Relaxed structures: Cmcm ScSi(001) on Pnma NiSi(001)

5 cells of ScSi(001) on 6 of NiSi(001), with [010] along [100]; the film is strained by +3.4% and +0.2% in the plane and −0.3% along its normal. The learned potential PET-MAD placed the film on the substrate, for up to three pairs of terminations. DFT then relaxed up to 6 Å on each side of the interface, with the rest of the substrate held and the rest of the film rigid, and the same atoms of each slab alone.

The interface (60 Ni, 35 Sc and 95 Si atoms), relaxed in r2SCAN+rVV10:
190
Lattice="0 10.218 0 -9.9855 -5.109 0 0 0 38.4" pbc="T T F"
Si -7.488 0.936 6.649
Si -4.159 0.936 6.649
Si -0.831 0.936 6.649
Si -7.488 6.045 6.649
Si -4.159 6.045 6.649
Si -0.831 6.045 6.649
Ni -9.154 -2.687 7.066
Ni -5.825 -2.687 7.066
Ni -9.154 2.422 7.066
Ni -5.825 2.422 7.066
Ni -2.497 2.421 7.066
Ni -2.497 7.53 7.066
Ni -9.153 -0.087 7.729
Ni -5.824 -0.087 7.729
Ni -2.496 -0.087 7.729
Ni -9.153 5.022 7.729
Ni -5.824 5.022 7.729
Ni -2.496 5.022 7.729
Si -7.489 -1.646 8.204
Si -4.161 -1.646 8.204
Si -7.489 3.463 8.204
Si -4.161 3.463 8.204
Si -0.832 3.463 8.204
Si -0.832 8.572 8.204
Si -9.153 -3.497 9.221
Si -9.153 1.612 9.221
Si -5.825 1.612 9.221
Si -2.496 1.612 9.221
Si -5.825 6.721 9.221
Si -2.496 6.721 9.221
Ni -7.489 0.024 9.776
Ni -4.161 0.024 9.776
Ni -0.832 0.024 9.776
Ni -7.489 5.133 9.776
Ni -4.161 5.133 9.776
Ni -0.832 5.133 9.776
Ni -7.489 -2.51 10.437
Ni -7.489 2.599 10.437
Ni -4.161 2.599 10.437
Ni -0.832 2.599 10.437
Ni -4.161 7.708 10.437
Ni -0.832 7.708 10.437
Si -9.153 -0.916 11.033
Si -5.824 -0.916 11.033
Si -2.496 -0.916 11.033
Si -9.153 4.193 11.033
Si -5.824 4.193 11.033
Si -2.496 4.193 11.033
Si -7.489 0.914 11.948
Si -4.161 0.914 11.948
Si -0.832 0.914 11.948
Si -7.489 6.023 11.948
Si -4.161 6.023 11.948
Si -0.832 6.023 11.948
Ni -9.153 -2.595 12.537
Ni -5.825 -2.595 12.537
Ni -9.153 2.513 12.537
Ni -5.825 2.513 12.537
Ni -2.496 2.513 12.537
Ni -2.496 7.622 12.537
Ni -9.153 -0.041 13.219
Ni -5.825 -0.041 13.219
Ni -2.496 -0.041 13.219
Ni -9.153 5.068 13.219
Ni -5.825 5.068 13.219
Ni -2.496 5.068 13.219
Si -7.489 -1.64 13.808
Si -4.161 -1.64 13.808
Si -7.489 3.469 13.808
Si -4.161 3.469 13.808
Si -0.832 3.469 13.808
Si -0.832 8.578 13.808
Si -9.148 -3.485 14.743
Si -5.845 1.631 14.728
Si -2.507 1.625 14.743
Si -9.131 1.655 14.735
Si -5.808 6.737 14.73
Si -2.524 6.764 14.735
Ni -0.837 5.16 15.271
Ni -7.518 0.037 15.353
Ni -4.205 0.017 15.352
Ni -0.835 0.052 15.364
Ni -7.452 5.127 15.351
Ni -4.132 5.144 15.354
Ni -0.834 7.806 15.933
Ni -7.467 -2.553 15.967
Ni -7.459 2.581 16.024
Ni -4.188 2.554 15.969
Ni -0.835 2.55 16.036
Ni -4.192 7.69 16.025
Si -9.166 -0.953 16.583
Si -5.899 -0.937 16.639
Si -2.534 -0.919 16.631
Si -9.125 4.191 16.63
Si -5.756 4.178 16.639
Si -2.487 4.155 16.587
Si -0.837 6.191 17.35
Si -4.263 0.807 17.567
Si -0.833 0.892 17.644
Si -7.388 5.913 17.563
Si -7.611 1.007 17.694
Si -4.045 6.116 17.695
Ni -8.919 -2.722 18.044
Ni -2.724 2.386 18.046
Ni -5.994 -2.59 18.163
Ni -5.667 2.518 18.16
Ni -9.21 2.561 18.184
Ni -2.447 7.67 18.185
Ni -9.526 0.012 18.746
Si -0.828 3.251 18.672
Ni -2.127 5.116 18.75
Ni -5.957 -0.067 18.785
Ni -2.537 -0.101 18.791
Ni -9.116 5.007 18.79
Ni -5.697 5.039 18.785
Si -7.843 -1.304 19.352
Si -3.814 3.8 19.354
Si -4.375 -1.577 19.502
Si -7.279 3.534 19.509
Si -0.835 8.609 19.689
Sc -0.838 1.44 20.634
Sc -4.699 1.511 20.669
Si -0.834 4.536 20.71
Sc -6.962 6.619 20.669
Sc -8.739 1.541 20.804
Sc -2.917 6.65 20.806
Si -6.422 -0.649 20.994
Si -2.731 -0.623 20.986
Si -8.931 4.485 20.985
Si -5.237 4.462 20.992
Sc -8.772 -1.315 22.605
Sc -2.889 3.794 22.602
Si -0.836 6.027 22.619
Si -8.855 -4.105 22.683
Sc -4.693 -1.393 22.749
Si -6.782 0.953 22.68
Si -2.803 1.008 22.683
Sc -6.963 3.717 22.75
Si -4.877 6.06 22.679
Sc -0.835 8.838 22.705
Si -6.811 -0.668 24.491
Si -2.805 -0.655 24.534
Sc -8.835 1.556 24.475
Sc -4.82 1.581 24.519
Sc -0.837 1.595 24.532
Si -4.848 4.439 24.492
Si -0.837 4.423 24.459
Si -8.853 4.453 24.535
Sc -6.839 6.69 24.517
Sc -2.823 6.664 24.474
Si -8.824 -4.138 26.337
Sc -8.823 -1.271 26.337
Sc -4.829 -1.271 26.337
Si -6.827 0.971 26.337
Si -2.833 0.971 26.337
Sc -6.826 3.838 26.337
Sc -2.832 3.838 26.337
Si -4.83 6.08 26.337
Si -0.835 6.08 26.337
Sc -0.835 8.947 26.337
Sc -6.827 -3.475 28.141
Si -6.826 -0.624 28.145
Si -2.832 -0.624 28.145
Sc -8.824 1.634 28.141
Sc -4.83 1.634 28.141
Sc -0.836 1.634 28.141
Si -8.823 4.485 28.145
Si -4.829 4.485 28.145
Si -0.835 4.485 28.145
Sc -2.833 6.743 28.141
Si -8.823 -4.119 29.958
Sc -8.822 -1.239 30.015
Sc -4.828 -1.239 30.015
Si -6.826 0.99 29.958
Si -2.832 0.99 29.958
Sc -6.825 3.87 30.015
Sc -2.831 3.87 30.015
Si -4.829 6.099 29.958
Si -0.835 6.099 29.958
Sc -0.834 8.979 30.015
Sc -8.824 1.546 31.733
Sc -4.83 1.546 31.733
Sc -0.836 1.546 31.733
Sc -6.827 6.655 31.733
Sc -2.833 6.655 31.733
Si -6.825 -0.424 31.867
Si -2.831 -0.424 31.867
Si -8.823 4.685 31.867
Si -4.828 4.685 31.867
Si -0.834 4.685 31.867

The strained slab of Cmcm ScSi(001) alone (35 Sc and 35 Si atoms), relaxed in r2SCAN+rVV10:
70
Lattice="0 10.218 0 -9.9855 -5.109 0 0 0 25.6" pbc="T T F"
Si -6.833 -0.476 7.2
Si -2.839 -0.477 7.2
Si -8.831 4.632 7.2
Si -4.836 4.632 7.2
Si -0.842 4.633 7.2
Sc -8.828 1.496 7.352
Sc -4.833 1.496 7.352
Sc -0.839 1.495 7.352
Sc -6.831 6.604 7.352
Sc -2.836 6.604 7.352
Si -8.826 -4.198 9.121
Sc -8.827 -1.282 9.082
Sc -4.833 -1.282 9.082
Si -6.829 0.911 9.121
Si -2.835 0.911 9.121
Sc -6.83 3.827 9.082
Sc -2.836 3.827 9.082
Si -4.832 6.02 9.121
Si -0.837 6.02 9.121
Sc -0.839 8.936 9.082
Si -6.832 -0.711 10.969
Si -2.837 -0.711 10.969
Sc -8.829 1.557 10.953
Sc -4.835 1.557 10.953
Sc -0.841 1.557 10.953
Si -8.829 4.398 10.969
Si -4.835 4.398 10.969
Si -0.84 4.398 10.969
Sc -6.832 6.666 10.953
Sc -2.838 6.666 10.953
Si -8.828 -4.18 12.803
Sc -8.827 -1.313 12.803
Sc -4.833 -1.313 12.803
Si -6.83 0.929 12.803
Si -2.836 0.929 12.803
Sc -6.83 3.796 12.803
Sc -2.836 3.796 12.803
Si -4.833 6.038 12.803
Si -0.839 6.038 12.803
Sc -0.839 8.905 12.803
Si -6.83 -0.666 14.611
Si -2.836 -0.666 14.611
Sc -8.828 1.591 14.607
Sc -4.833 1.592 14.607
Sc -0.839 1.591 14.607
Si -8.827 4.442 14.611
Si -4.833 4.443 14.611
Si -0.839 4.442 14.611
Sc -6.83 6.7 14.607
Sc -2.836 6.7 14.607
Si -8.827 -4.161 16.424
Si -6.83 0.948 16.424
Si -2.836 0.948 16.424
Si -4.833 6.056 16.424
Si -0.839 6.056 16.424
Sc -8.826 -1.281 16.481
Sc -4.832 -1.281 16.481
Sc -6.829 3.828 16.481
Sc -2.835 3.828 16.481
Sc -0.838 8.937 16.481
Sc -8.828 1.503 18.198
Sc -4.833 1.503 18.198
Sc -0.839 1.503 18.198
Sc -6.83 6.612 18.198
Sc -2.836 6.612 18.198
Si -6.829 -0.466 18.333
Si -2.835 -0.466 18.333
Si -8.826 4.643 18.333
Si -4.832 4.643 18.333
Si -0.838 4.643 18.333
